Relaxed structures: R-3m RbErO2(10-14) on P21/m PbTi3O7(001)

2 cells of RbErO2(10-14) on 2 of PbTi3O7(001), with [1-210] along [100]; the film is strained by +0.5% and −3.9% in the plane and +1.0% along its normal. The learned potential PET-MAD placed the film on the substrate, for up to three pairs of terminations. DFT then relaxed up to 6 Å on each side of the interface, with the rest of the substrate held and the rest of the film rigid, and the same atoms of each slab alone.

The interface (16 Er, 88 O, 8 Pb, 16 Rb and 24 Ti atoms), relaxed in r2SCAN+rVV10:
152
Lattice="0 6.5848 0 -7.6159 0 0 0 0 53.76" pbc="T T F"
O -4.762 1.172 6.595
O -0.954 1.172 6.595
Pb -6.668 2.668 6.847
Pb -2.86 2.668 6.847
O -4.762 4.562 7.754
O -0.954 4.562 7.754
Ti -4.765 6.394 7.801
Ti -0.957 6.394 7.801
O -6.668 6.572 8.091
O -2.86 6.572 8.091
O -6.667 2.515 9.159
O -2.86 2.515 9.159
O -4.763 0.556 9.617
O -0.955 0.556 9.617
Ti -6.667 0.778 9.884
Ti -2.859 0.778 9.884
Pb -4.762 3.824 10.005
Pb -0.954 3.824 10.005
O -6.667 5.472 10.607
O -2.86 5.472 10.607
O -6.667 1.133 11.779
O -2.859 1.133 11.779
Ti -6.664 5.727 12.4
Ti -2.856 5.727 12.4
O -6.664 3.81 12.688
O -2.856 3.81 12.688
O -4.76 5.806 12.804
O -0.952 5.806 12.804
Ti -6.664 2.176 13.368
Ti -2.856 2.176 13.368
O -4.76 1.917 13.83
O -0.952 1.917 13.83
O -6.664 0.093 14.278
O -2.856 0.093 14.278
Ti -4.76 6.419 14.739
Ti -0.952 6.419 14.739
O -6.664 2.789 15.304
O -2.856 2.789 15.304
O -4.76 4.785 15.42
O -0.952 4.785 15.42
Ti -4.76 2.868 15.708
Ti -0.952 2.868 15.708
O -4.76 0.895 16.332
O -0.952 0.895 16.332
O -4.76 3.151 17.506
O -0.952 3.151 17.506
Pb -6.664 4.875 17.756
Pb -2.856 4.875 17.756
Ti -4.76 1.275 18.288
Ti -0.952 1.275 18.288
O -6.664 1.482 18.575
O -2.856 1.482 18.575
O -4.76 6.071 18.776
O -0.952 6.071 18.776
O -6.664 4.048 19.945
O -2.856 4.048 19.945
O -4.76 2.053 20.146
O -0.952 2.053 20.146
Ti -6.664 2.26 20.433
Ti -2.856 2.26 20.433
Pb -4.76 5.244 20.964
Pb -0.952 5.244 20.964
O -6.664 0.384 21.215
O -2.856 0.384 21.215
O -6.677 2.645 22.374
O -2.851 2.647 22.416
Ti -6.664 0.643 23.004
Ti -2.855 0.659 23.01
O -6.671 5.322 23.285
O -4.754 0.722 23.382
O -0.958 0.71 23.402
O -2.856 5.334 23.361
Ti -6.673 3.692 23.96
Ti -2.861 3.695 24.002
O -4.757 3.517 24.422
O -0.971 3.509 24.448
O -6.667 1.576 24.811
O -2.851 1.552 24.936
Ti -4.779 1.266 25.338
Ti -0.927 1.257 25.352
O -6.682 4.305 25.906
O -2.855 4.232 26.127
O -4.801 6.246 26.115
O -0.879 6.258 26.184
Ti -4.841 4.32 26.37
Ti -0.929 4.312 26.393
O -4.96 2.407 26.739
O -0.726 2.392 26.774
O -5.179 4.444 28.231
Rb -2.89 6.248 28.233
O -0.652 4.436 28.292
Er -6.692 2.582 28.466
Rb -2.869 2.687 28.56
Er -6.712 6.065 28.707
O -5.319 1.01 28.892
O -0.566 1.023 29.031
O -6.868 2.838 30.782
O -6.842 5.941 30.906
Rb -4.468 4.405 31.018
Er -0.678 1.103 31.168
Rb -4.495 1.111 31.286
Er -0.722 4.382 31.281
O -2.192 2.744 31.487
O -2.19 6.031 31.483
O -0.714 1.113 33.477
O -0.714 4.405 33.477
Rb -6.053 2.725 33.753
Er -2.244 2.726 33.752
Rb -6.053 6.017 33.753
Er -2.244 6.018 33.752
O -3.775 1.045 34.026
O -3.775 4.337 34.026
O -2.268 2.759 36.034
O -2.268 6.051 36.034
Rb -7.607 1.079 36.309
Er -3.798 1.08 36.308
Rb -7.607 4.371 36.309
Er -3.798 4.372 36.308
O -5.33 2.691 36.583
O -5.33 5.983 36.583
O -3.823 1.113 38.591
O -3.823 4.405 38.591
Er -5.353 2.726 38.865
Rb -1.546 2.725 38.866
Er -5.353 6.018 38.865
Rb -1.546 6.017 38.866
O -6.885 1.045 39.139
O -6.885 4.337 39.139
O -5.378 2.759 41.147
O -5.378 6.051 41.147
Er -6.908 1.08 41.421
Rb -3.101 1.079 41.422
Er -6.908 4.372 41.421
Rb -3.101 4.371 41.422
O -0.824 2.691 41.696
O -0.824 5.983 41.696
O -6.952 1.062 43.735
O -6.952 4.355 43.735
Er -0.82 2.71 44.042
Er -0.82 6.003 44.042
Rb -4.732 2.713 44.053
Rb -4.732 6.005 44.053
O -2.385 1.063 44.266
O -2.385 4.356 44.266
O -0.956 2.712 46.348
O -0.956 6.005 46.348
Er -2.545 1.064 46.459
Er -2.545 4.356 46.459
O -3.978 2.713 46.739
O -3.978 6.005 46.739
Rb -6.303 1.065 47.064
Rb -6.303 4.358 47.064

The strained slab of R-3m RbErO2(10-14) alone (16 Er, 32 O and 16 Rb atoms), relaxed in r2SCAN+rVV10:
64
Lattice="0 6.5848 0 -7.6159 0 0 0 0 32" pbc="T T F"
Rb -2.87 2.74 6.688
Rb -2.872 6.033 6.683
O -5.245 1.094 6.955
O -5.245 4.387 6.953
Er -6.651 2.74 7.241
Er -6.652 6.033 7.241
O -0.591 1.095 7.331
O -0.591 4.387 7.332
O -6.808 2.74 9.383
O -6.808 6.033 9.383
Rb -4.444 1.091 9.61
Er -0.737 1.094 9.607
Rb -4.442 4.384 9.607
Er -0.737 4.386 9.607
O -2.204 2.74 9.881
O -2.204 6.032 9.881
O -0.734 1.113 11.894
O -0.734 4.405 11.894
Rb -6.073 2.725 12.169
Er -2.264 2.726 12.168
Rb -6.073 6.017 12.169
Er -2.264 6.019 12.168
O -3.795 1.045 12.443
O -3.795 4.337 12.443
O -2.288 2.759 14.45
O -2.288 6.051 14.45
Er -3.818 1.08 14.725
Rb -0.012 1.079 14.726
Er -3.818 4.372 14.725
Rb -0.012 4.371 14.726
O -5.35 2.691 14.999
O -5.35 5.984 14.999
O -3.843 1.113 17.007
O -3.843 4.405 17.007
Er -5.373 2.726 17.281
Rb -1.566 2.725 17.282
Er -5.373 6.019 17.281
Rb -1.566 6.017 17.282
O -6.905 1.045 17.556
O -6.905 4.337 17.556
O -5.398 2.759 19.564
O -5.398 6.051 19.564
Er -6.928 1.08 19.838
Rb -3.121 1.079 19.839
Er -6.928 4.372 19.838
Rb -3.121 4.371 19.839
O -0.844 2.691 20.112
O -0.844 5.984 20.112
O -6.972 1.062 22.151
O -6.972 4.355 22.151
Rb -4.752 2.713 22.469
Er -0.84 2.71 22.459
Rb -4.752 6.005 22.469
Er -0.84 6.003 22.459
O -2.405 1.064 22.682
O -2.405 4.356 22.682
O -0.976 2.712 24.765
O -0.976 6.005 24.765
Er -2.565 1.064 24.875
Er -2.565 4.356 24.875
O -3.998 2.713 25.155
O -3.998 6.005 25.155
Rb -6.323 1.066 25.48
Rb -6.323 4.358 25.48

The interface (16 Er, 88 O, 8 Pb, 16 Rb and 24 Ti atoms), relaxed in r2SCAN+rVV10:
152
Lattice="0 6.5848 0 -7.6159 0 0 0 0 56" pbc="T T F"
O -6.661 0.889 7.358
O -2.853 0.889 7.358
O -6.661 3.872 7.837
O -2.853 3.872 7.837
Ti -6.66 5.826 8.085
Ti -2.852 5.826 8.085
O -4.758 5.766 8.378
O -0.95 5.766 8.378
Ti -6.66 2.302 8.635
Ti -2.852 2.302 8.635
O -4.758 1.983 9.217
O -0.95 1.983 9.217
O -6.661 6.561 9.844
O -2.853 6.561 9.844
Ti -4.757 6.417 10.254
Ti -0.949 6.417 10.254
O -6.662 2.863 10.635
O -2.854 2.863 10.635
O -4.756 4.82 10.967
O -0.948 4.82 10.967
Ti -4.762 2.895 11.101
Ti -0.954 2.895 11.101
O -4.761 0.94 11.764
O -0.953 0.94 11.764
O -4.76 3.151 12.924
O -0.952 3.151 12.924
Pb -6.664 4.875 13.175
Pb -2.856 4.875 13.175
Ti -4.76 1.275 13.706
Ti -0.952 1.275 13.706
O -6.664 1.482 13.993
O -2.856 1.482 13.993
O -4.76 6.071 14.194
O -0.952 6.071 14.194
O -6.664 4.048 15.363
O -2.856 4.048 15.363
O -4.76 2.053 15.564
O -0.952 2.053 15.564
Ti -6.664 2.26 15.851
Ti -2.856 2.26 15.851
Pb -4.76 5.244 16.382
Pb -0.952 5.244 16.382
O -6.664 0.384 16.633
O -2.856 0.384 16.633
O -6.664 2.64 17.807
O -2.856 2.64 17.807
Ti -6.664 0.667 18.431
Ti -2.856 0.667 18.431
O -6.664 5.335 18.719
O -2.856 5.335 18.719
O -4.76 0.746 18.835
O -0.952 0.746 18.835
Ti -6.664 3.701 19.399
Ti -2.856 3.701 19.399
O -4.76 3.442 19.861
O -0.952 3.442 19.861
O -6.664 1.618 20.309
O -2.856 1.618 20.309
Ti -4.76 1.359 20.77
Ti -0.952 1.359 20.77
O -6.664 4.314 21.335
O -2.856 4.314 21.335
O -4.76 6.31 21.451
O -0.952 6.31 21.451
Ti -4.76 4.393 21.739
Ti -0.952 4.393 21.739
O -0.961 2.437 22.309
O -4.747 2.396 22.35
O -4.593 4.631 23.52
O -1.112 4.65 23.535
Pb -2.804 6.476 23.502
Ti -4.692 2.726 24.316
Ti -0.963 2.698 24.299
Pb -6.641 6.049 24.327
O -0.881 0.917 24.556
O -2.839 2.804 24.634
O -6.652 3.07 24.567
O -4.802 0.953 24.868
O -4.699 3.556 26.092
O -0.97 3.337 26.165
Ti -6.656 3.487 26.452
Ti -2.847 3.467 26.672
O -6.722 5.287 26.841
Pb -4.764 0.473 27.311
Pb -1.07 0.257 27.42
O -6.488 2.071 27.538
O -2.781 5.004 27.604
O -2.986 2.033 27.749
O -1.228 0.191 29.632
Rb -6.458 5 29.745
Er -2.713 1.9 30.11
O -1.255 3.495 30.08
Er -2.717 5.078 30.051
O -4.226 0.201 30.22
Rb -6.533 1.843 30.158
O -4.21 3.487 30.363
O -2.795 1.811 32.333
O -2.798 5.162 32.303
Rb -0.461 0.155 32.55
Er -4.308 0.187 32.582
Er -4.292 3.491 32.608
Rb -0.486 3.489 32.654
O -5.79 1.839 32.886
O -5.799 5.128 32.862
O -4.318 0.209 34.873
O -4.318 3.502 34.873
Er -5.848 1.823 35.147
Rb -2.041 1.822 35.148
Er -5.848 5.115 35.147
Rb -2.041 5.114 35.148
O -7.38 0.141 35.422
O -7.38 3.434 35.422
O -5.872 1.856 37.43
O -5.872 5.148 37.43
Er -7.402 0.176 37.704
Rb -3.596 0.175 37.705
Er -7.402 3.469 37.704
Rb -3.596 3.468 37.705
O -1.318 1.788 37.978
O -1.318 5.08 37.978
O -7.427 0.209 39.986
O -7.427 3.502 39.986
Rb -5.15 1.822 40.261
Er -1.341 1.823 40.26
Rb -5.15 5.114 40.261
Er -1.341 5.115 40.26
O -2.873 0.141 40.535
O -2.873 3.434 40.535
O -1.366 1.856 42.543
O -1.366 5.148 42.543
Rb -6.705 0.175 42.818
Er -2.896 0.176 42.817
Rb -6.705 3.468 42.818
Er -2.896 3.469 42.817
O -4.428 1.788 43.091
O -4.428 5.08 43.091
O -2.94 0.159 45.13
O -2.94 3.451 45.13
Er -4.424 1.807 45.438
Rb -0.721 1.81 45.448
Er -4.424 5.099 45.438
Rb -0.721 5.102 45.448
O -5.99 0.16 45.661
O -5.99 3.452 45.661
O -4.56 1.809 47.744
O -4.56 5.101 47.744
Er -6.149 0.16 47.854
Er -6.149 3.453 47.854
O -7.582 1.809 48.134
O -7.582 5.102 48.134
Rb -2.291 0.162 48.459
Rb -2.291 3.455 48.459
